Relaxed surfaces of C6Sr3F5 (P-6m2)

Miller indices refer to the conventional cell with roughly a = 4.3 Å, c = 10.7 Å. A slab's termination, or an adsorbate's site, needn't be the most stable one. Unless it was free, the lattice is the bulk crystal's, which may come from another functional.

A (0001) slab (6 C, 5 F and 3 Sr atoms), relaxed in r2SCAN with the first 5 atoms held:
14
Lattice="4.2777 0 0 -2.1389 3.7046 0 0 0 23.4578" pbc="T T F"
Sr 2.139 1.235 10.397
F 0 2.47 10.397
F 0 0 11.882
F 2.139 1.235 12.88
Sr 0 2.47 13.094
Sr 0 2.47 7.701
F 2.139 1.235 7.863
F 0 0 8.896
C 1.426 0 15.753
C 2.852 0 15.753
C -0.713 1.235 15.753
C 0.713 1.235 15.753
C -1.426 2.47 15.753
C 1.426 2.47 15.753
